Relaxed structures from a DFT study of an O vacancy near the interface of SiO2 on Si(111)

They can include metastable forms and reference structures, such as a clean host or a free molecule. Learned potentials proposed many of the starting structures, and made any amorphous part.

A periodic cell (H12O169Si364, charge +1, net moment 1 μB), relaxed in HSE06:
545
Lattice="11.5491 13.3358 0 -11.5491 13.3358 0 -0.2515 0.7446 30.4363" pbc="T T T"
Si -2.038 3.612 0.538
Si -0.198 0.244 0.692
Si 1.936 3.418 0.688
Si 0.011 6.914 0.748
Si -5.971 10.333 0.714
Si -1.998 10.252 0.7
Si 1.813 10.294 0.736
Si 5.597 10.394 0.711
Si -3.999 13.536 0.662
Si -0.139 13.586 0.709
Si 7.582 13.561 0.693
Si 1.952 16.832 0.729
Si -2.074 17.05 0.693
Si -0.025 20.243 0.727
Si 3.752 20.297 0.728
Si -2.038 23.546 0.692
Si 1.827 23.61 0.73
Si -3.943 6.873 0.846
Si 3.702 6.928 0.758
Si -7.797 13.696 0.805
Si 3.744 13.746 0.8
Si -5.935 16.94 0.798
Si 5.654 16.94 0.833
Si -3.907 20.217 0.838
Si -0.117 2.486 1.399
Si -3.987 9.173 1.387
Si 7.537 9.172 1.403
Si -9.751 12.52 1.427
Si -3.969 15.806 1.38
Si 7.627 15.814 1.428
Si -0.103 15.854 1.368
Si 1.862 5.689 1.487
Si -1.956 5.8 1.465
Si -0.081 9.146 1.518
Si -7.822 9.163 1.548
Si 3.735 9.174 1.49
Si 9.485 12.434 1.502
Si -2.053 12.474 1.478
Si 1.831 12.532 1.476
Si 1.876 19.092 1.455
Si -5.893 19.17 1.517
Si -0.091 22.479 1.482
Si -5.909 12.513 1.551
Si 5.642 12.562 1.553
Si -1.958 19.21 1.614
Si 5.651 19.163 1.571
Si -7.767 15.822 1.744
Si 3.793 15.855 1.766
Si -0.097 2.489 3.789
Si -1.98 5.801 3.826
Si 1.846 5.764 3.847
Si -3.952 9.161 3.778
Si 3.756 9.162 3.844
Si 7.581 9.151 3.791
Si -9.733 12.499 3.806
Si -2.031 12.483 3.834
Si 1.831 12.501 3.838
Si 9.516 12.466 3.849
Si -3.922 15.82 3.788
Si -0.109 15.841 3.785
Si 7.628 15.817 3.807
Si 1.857 19.127 3.83
Si -0.092 22.476 3.838
Si -0.091 9.148 3.859
Si -7.795 9.156 3.886
Si -5.881 12.493 3.892
Si 5.666 12.514 3.895
Si -1.981 19.139 3.943
Si -5.873 19.167 3.869
Si 5.672 19.165 3.905
Si -7.781 15.827 4.034
Si 3.772 15.834 4.052
Si -3.921 4.707 4.603
Si -0.082 4.686 4.641
Si -2.029 8.037 4.599
Si 1.839 8.014 4.601
Si -5.854 8.061 4.644
Si 5.679 8.054 4.638
Si -7.819 11.388 4.645
Si -3.946 11.365 4.625
Si -0.094 11.38 4.617
Si 3.744 11.383 4.649
Si 7.593 11.363 4.626
Si -2.011 14.711 4.6
Si 9.542 14.701 4.605
Si -3.943 18.036 4.617
Si -2.032 21.396 4.624
Si 1.83 21.356 4.619
Si -0.094 24.706 4.613
Si 3.771 4.727 4.704
Si -9.747 14.701 4.651
Si -5.828 14.708 4.67
Si 1.802 14.712 4.65
Si 5.726 14.718 4.693
Si -0.053 18.028 4.655
Si 3.763 18.07 4.718
Si -3.92 4.713 6.961
Si -0.078 4.699 6.989
Si 3.774 4.718 7.036
Si -2.016 8.038 6.969
Si 1.845 8.027 6.958
Si 5.691 8.049 6.993
Si -5.848 8.056 6.996
Si -7.798 11.381 7.002
Si -3.929 11.364 6.981
Si -0.092 11.376 6.973
Si 3.754 11.376 7.004
Si 7.612 11.361 6.983
Si -9.73 14.699 7.009
Si -5.832 14.705 7.016
Si -2.007 14.712 6.968
Si 1.813 14.705 7.011
Si 5.713 14.707 7.03
Si 9.543 14.705 6.968
Si -3.93 18.043 6.974
Si -0.066 18.035 7.004
Si 3.768 18.059 7.046
Si -2.016 21.384 6.989
Si 1.839 21.365 6.972
Si -0.089 24.707 6.971
Si -0.102 0.248 7.784
Si -2.007 3.594 7.751
Si 1.843 3.593 7.778
Si -3.932 6.93 7.776
Si -0.08 6.93 7.752
Si 3.768 6.941 7.781
Si 1.825 10.247 7.751
Si -5.859 10.277 7.777
Si -2.004 10.258 7.771
Si 5.688 10.269 7.781
Si -7.781 13.606 7.783
Si -3.914 13.583 7.772
Si -0.104 13.587 7.787
Si 3.763 13.604 7.782
Si 7.632 13.581 7.773
Si -5.839 16.933 7.773
Si -2.006 16.934 7.751
Si 1.847 16.928 7.796
Si 5.716 16.942 7.765
Si -3.937 20.267 7.775
Si -0.082 20.268 7.764
Si 3.772 20.284 7.78
Si -2.007 23.604 7.779
Si 1.825 23.586 7.757
Si -2 3.601 10.098
Si 1.851 3.596 10.127
Si -3.928 6.933 10.138
Si -0.063 6.933 10.113
Si 3.776 6.931 10.126
Si 1.826 10.239 10.106
Si -5.849 10.274 10.132
Si -1.995 10.263 10.135
Si 5.698 10.267 10.136
Si -7.774 13.605 10.149
Si -3.917 13.582 10.124
Si -0.101 13.583 10.145
Si 3.769 13.602 10.149
Si 7.627 13.579 10.122
Si 11.448 13.582 10.14
Si -5.822 16.932 10.114
Si -2.001 16.939 10.101
Si 1.851 16.931 10.138
Si 5.729 16.937 10.106
Si -3.93 20.269 10.141
Si -0.067 20.269 10.124
Si 3.778 20.271 10.123
Si -1.998 23.604 10.142
Si 1.825 23.578 10.109
Si -0.088 2.484 10.877
Si -1.985 5.827 10.881
Si 1.861 5.817 10.914
Si -0.087 9.137 10.947
Si -7.784 9.159 10.878
Si -3.918 9.163 10.914
Si 3.764 9.155 10.884
Si -9.712 12.462 10.877
Si -5.841 12.49 10.934
Si 1.835 12.456 10.883
Si 5.702 12.486 10.93
Si -3.903 15.804 10.89
Si -0.089 15.821 10.883
Si 7.645 15.803 10.883
Si -7.751 15.852 10.89
Si 3.803 15.852 10.887
Si -5.859 19.144 10.914
Si 5.692 19.146 10.911
Si -1.989 19.163 10.891
Si 1.862 19.154 10.912
Si -3.919 22.499 10.921
Si -0.09 22.476 10.95
Si -2.02 12.476 10.961
Si 9.526 12.481 10.961
Si -0.077 2.486 13.218
Si -1.963 5.831 13.228
Si 3.766 9.151 13.224
Si -9.714 12.446 13.22
Si 1.833 12.438 13.229
Si -3.883 15.799 13.238
Si -0.078 15.822 13.222
Si 7.666 15.798 13.228
Si -7.729 15.879 13.235
Si 3.822 15.88 13.231
Si -1.967 19.166 13.24
Si 3.765 22.491 13.215
Si 1.881 5.816 13.276
Si -0.094 9.127 13.325
Si -3.907 9.164 13.273
Si -5.837 12.492 13.3
Si -2.039 12.482 13.334
Si 5.704 12.487 13.296
Si 9.505 12.488 13.331
Si -5.86 19.132 13.272
Si 5.69 19.133 13.267
Si 1.88 19.153 13.27
Si -3.908 22.501 13.281
Si -0.098 22.467 13.326
Si -9.658 14.708 13.831
Si 1.893 14.706 13.822
Si -3.882 4.696 13.925
Si -5.851 8.045 13.942
Si -3.887 18.032 13.942
Si -0.049 4.7 14.015
Si 5.701 8.042 13.954
Si -7.775 11.362 14.013
Si 3.772 11.355 14.03
Si -5.828 14.746 14.028
Si 5.722 14.74 14.015
Si -0.047 18.038 14.019
Si 1.873 21.371 14.048
Si -2.032 8.011 14.128
Si 1.874 8.034 14.06
Si -0.113 11.365 14.072
Si -1.967 14.721 14.108
Si 9.581 14.725 14.106
Si -2.034 21.348 14.138
Si -0.113 24.711 14.056
Si -3.952 11.35 14.178
Si 7.591 11.357 14.178
Si -7.774 18.064 14.185
Si 3.774 18.067 14.178
Si -9.607 14.685 16.111
Si 1.943 14.681 16.101
Si 7.698 17.995 16.237
Si -5.847 8.046 16.257
Si 5.707 8.036 16.271
Si -3.857 18 16.258
Si -0.009 4.707 16.36
Si 1.895 8.036 16.416
Si -7.799 11.348 16.355
Si 3.749 11.34 16.379
Si -0.163 11.353 16.432
Si -5.821 14.759 16.374
Si 5.726 14.752 16.355
Si -0.005 18.045 16.365
Si 1.892 21.373 16.399
Si -0.162 24.708 16.41
Si -2.062 7.942 16.523
Si -1.925 14.741 16.496
Si 9.62 14.746 16.495
Si -2.063 21.286 16.535
Si -3.986 11.321 16.595
Si 7.553 11.335 16.596
Si -7.765 18.071 16.63
Si 3.782 18.079 16.622
Si -7.738 13.586 17.019
Si 0.093 13.617 17.047
Si 3.811 13.586 17.014
Si 1.831 3.453 17.141
Si -4.09 6.791 17.146
Si 1.78 10.273 17.114
Si -11.46 13.629 17.057
Si -3.92 13.633 17.137
Si 7.625 13.648 17.15
Si 1.838 16.783 17.137
Si 5.808 16.983 17.148
Si 1.779 23.615 17.072
Si -1.925 3.681 17.221
Si -0.027 6.92 17.158
Si -5.739 16.99 17.191
Si -1.925 17.016 17.212
Si -4.085 20.128 17.181
Si -0.024 20.262 17.162
Si 3.872 7.049 17.317
Si 5.574 10.15 17.279
Si -5.98 10.162 17.262
Si -2.044 10.153 17.318
Si 3.869 20.4 17.311
Si -2.045 23.515 17.29
H -7.806 13.615 18.498
H 3.752 13.637 18.492
O -10.972 13.798 18.633
O 0.606 13.776 18.616
O 1.552 2.998 18.719
O -4.63 6.472 18.695
O 1.673 10.304 18.748
O 1.577 16.314 18.716
O -4.609 19.81 18.74
O 1.667 23.652 18.701
O -4.098 13.827 18.763
O 7.449 13.877 18.773
O -5.423 17.248 18.803
O 6.139 17.223 18.755
O -1.827 17.259 18.848
O -1.817 3.919 18.858
O 4.181 7.425 18.92
O 5.281 9.834 18.894
O -6.29 9.87 18.876
O 4.16 20.803 18.911
O -1.981 23.338 18.939
O -1.979 9.92 18.965
Si 0.182 6.808 19.484
Si 1.251 14.949 19.525
Si -10.323 14.974 19.539
Si 0.191 20.17 19.491
Si 6.567 18.517 19.639
Si -4.961 18.527 19.697
H 1.209 5.811 19.863
Si 4.585 8.711 19.865
Si -6.992 8.757 19.852
H 1.238 19.198 19.881
O -1.286 6.28 20.026
O -1.268 19.613 20.031
O 0.644 8.259 20.095
O -3.542 11.637 20.082
O 7.978 11.702 20.098
Si -3.484 13.241 20.115
Si 8.048 13.309 20.141
O 0.617 21.639 20.087
Si 1.63 22.913 20.125
Si -2.023 4.833 20.19
Si 1.654 9.534 20.159
Si -1.996 18.162 20.188
O -1.961 13.726 20.278
O 9.569 13.794 20.32
O -8.981 14.446 20.269
O 2.58 14.412 20.272
O -3.613 4.917 20.449
Si -2.611 10.355 20.389
Si -2.63 23.753 20.356
O 3.184 9.171 20.524
O -3.581 18.255 20.493
O 3.154 22.551 20.509
O 0.151 1.915 20.705
O 0.161 15.212 20.68
O 5.326 18.721 20.672
O -6.165 18.733 20.778
O -3.534 22.599 21.018
O -6.007 8.555 21.146
O -3.535 9.237 21.09
O 5.581 8.481 21.152
O 1.128 24.009 21.188
O 1.154 10.584 21.268
O -4.319 13.777 21.348
O -1.457 10.695 21.449
O 7.229 13.867 21.377
Si -0.868 14.175 21.367
Si 10.658 14.243 21.415
O -1.485 24.09 21.422
O -1.408 4.168 21.505
O -6.749 14.756 21.545
O -1.335 17.462 21.463
O 4.784 14.726 21.586
Si -8.348 14.823 21.697
Si 3.187 14.799 21.708
O -0.093 12.87 21.897
O -0.13 26.258 21.937
Si 6.776 9.152 22.047
Si -0.076 11.263 22.036
Si -0.098 24.647 21.993
Si -4.821 9.193 22.074
O -8.812 16.317 22.13
O 2.703 16.296 22.112
Si -5.45 14.252 22.346
Si 5.203 18.857 22.279
Si 6.077 14.231 22.401
Si -6.332 18.843 22.384
O 1.452 6.905 22.591
O -5.183 10.669 22.645
O -1.524 15.049 22.564
O 10.018 15.122 22.622
O 1.42 20.286 22.589
O -4.902 6.104 22.683
O 6.348 10.59 22.652
Si -1.122 3.35 22.849
Si -1.112 16.606 22.793
O 3.957 19.792 22.752
O 3.991 6.463 22.862
H 0.647 7.29 22.934
O -8.864 13.802 22.853
O 2.671 13.79 22.874
O -4.909 19.388 22.879
H 0.656 20.714 22.975
O 5.12 17.455 23.081
O 0.42 3.426 23.221
O -4.805 15.433 23.23
O -6.454 17.436 23.176
O 5.7 12.978 23.312
O -5.887 13.06 23.316
O 0.398 16.7 23.278
O 6.635 15.373 23.379
O -4.283 21.722 23.412
Si 1.98 3.409 23.502
O -4.455 8.417 23.468
Si 1.974 16.735 23.495
O 0.048 24.175 23.519
Si 2.562 6.374 23.639
O 0.056 10.884 23.59
Si 2.562 19.722 23.589
Si -5.462 11.635 23.904
Si 6.1 11.555 23.918
Si -4.518 6.9 24.018
O -1.968 17.223 23.994
O 2.38 18.184 23.998
O -1.863 4.018 24.102
O 2.404 4.835 24.057
Si -5.518 16.541 24.139
Si 6.004 16.627 24.145
Si -4.392 20.273 24.103
Si -9.265 14.074 24.405
Si 2.314 14.091 24.431
O -3.115 6.337 24.632
O -9.209 15.664 24.649
O 2.392 15.684 24.649
O -3.01 19.596 24.647
O -10.784 13.626 24.672
O 0.794 13.665 24.718
O -6.697 11.127 24.806
O 4.839 11.091 24.806
H 9.873 13.068 24.784
O 7.222 17.422 24.813
O 7.368 11.687 24.926
O -4.193 11.831 24.906
H -1.667 13.177 24.862
O -4.369 17.367 24.928
Si 0.759 23.922 24.926
O 2.331 24.244 24.937
Si 0.747 10.662 25.022
Si -2.893 18.011 25.003
O 2.417 20.485 25.021
Si -2.896 4.769 25.057
O 2.38 7.157 25.05
O 2.322 10.97 25.051
O 5.808 19.96 25.067
O -6.453 15.82 25.249
O -5.446 20.232 25.342
O 0.63 22.365 25.279
O 0.64 9.1 25.366
O -8.247 13.284 25.375
O 3.363 13.317 25.385
O 5.044 16.181 25.362
Si -7.984 11.704 25.586
Si 3.608 11.734 25.622
Si -0.431 13.156 25.639
Si -0.449 26.401 25.573
O 0.019 24.886 26.001
Si 1.515 7.983 26.131
O 0.004 11.644 26.078
Si 1.523 21.293 26.092
Si 7.579 11.875 26.527
Si -4.006 12.089 26.492
O -2.295 17.824 26.507
O -6.424 17.99 26.547
O -2.43 4.635 26.602
Si 5.748 19.595 26.647
Si -6.669 16.415 26.739
Si -5.812 19.448 26.709
O 7.415 13.429 26.944
O -4.033 13.673 26.858
O 10.867 13.93 26.908
O -0.643 14.136 26.912
Si 5.083 16.577 26.924
O -2.52 24.641 26.921
O 0.382 7.199 27.003
O -2.606 11.42 26.957
O 5.78 18.034 27.041
O 0.405 20.501 26.977
O -4.473 6.977 27.17
O 2.577 8.589 27.189
O -7.781 11.474 27.178
O 3.898 11.535 27.205
O 2.525 21.966 27.169
O 6.484 11.003 27.319
O -5.183 11.396 27.322
O 4.401 20.157 27.306
O -8.109 16.287 27.415
O 4.626 6.933 27.487
O 3.621 16.645 27.58
O -4.454 19.238 27.568
O 5.884 15.444 27.735
O -5.646 15.634 27.712
O 8.444 15.709 27.717
O -2.096 20.394 27.74
O -0.655 3.08 27.841
O -0.925 9.43 27.793
O -0.904 22.716 27.775
Si -2.164 3.666 27.872
O 1.522 15.179 27.947
Si -2.155 17.065 27.902
O -6.604 9.27 27.984
Si -6.524 10.879 28.012
Si 7.264 14.659 27.976
Si -4.333 14.765 28.008
Si -0.682 21.142 28
Si 3.809 21.465 28.013
Si -0.164 1.555 28.084
O -2.058 7.092 28.111
Si -0.632 7.849 28.092
Si 3.791 8.121 28.14
O -3.492 9.264 28.136
Si -2.257 10.313 28.082
Si 5.088 10.886 28.09
O -10.115 14.889 28.117
Si -0.057 15.003 28.125
O -3.131 15.835 28.07
Si -1.473 24.212 28.095
O -0.678 16.523 28.165
Si -3.564 7.657 28.273
O 4.808 9.333 28.361
Si -3.278 19.687 28.533
Si -8.931 15.804 28.702
Si 2.685 16.001 28.707
O -2.566 18.205 29.143
O -2.395 4.379 29.314
O 2.024 3.74 29.543
O -2.129 11.074 29.495
O -6.517 11.342 29.549
O -4.4 14.082 29.463
O 7.315 14.13 29.494
O -0.434 14.258 29.498
O 10.847 14.31 29.494
O -0.247 20.851 29.522
O 3.401 21.111 29.524
O -2.339 24.181 29.485
O 3.254 7.62 29.563
O 0.006 7.692 29.558
O 5.198 11.551 29.55
O -8.018 14.838 29.634
O 3.469 14.923 29.635
O 2.021 17.207 29.581
O -4.26 7.312 29.67
H 1.558 11.019 29.681
H -6.319 17.67 29.749
O -3.892 20.612 29.666
H 1.603 24.3 29.675
H 5.252 17.687 29.788
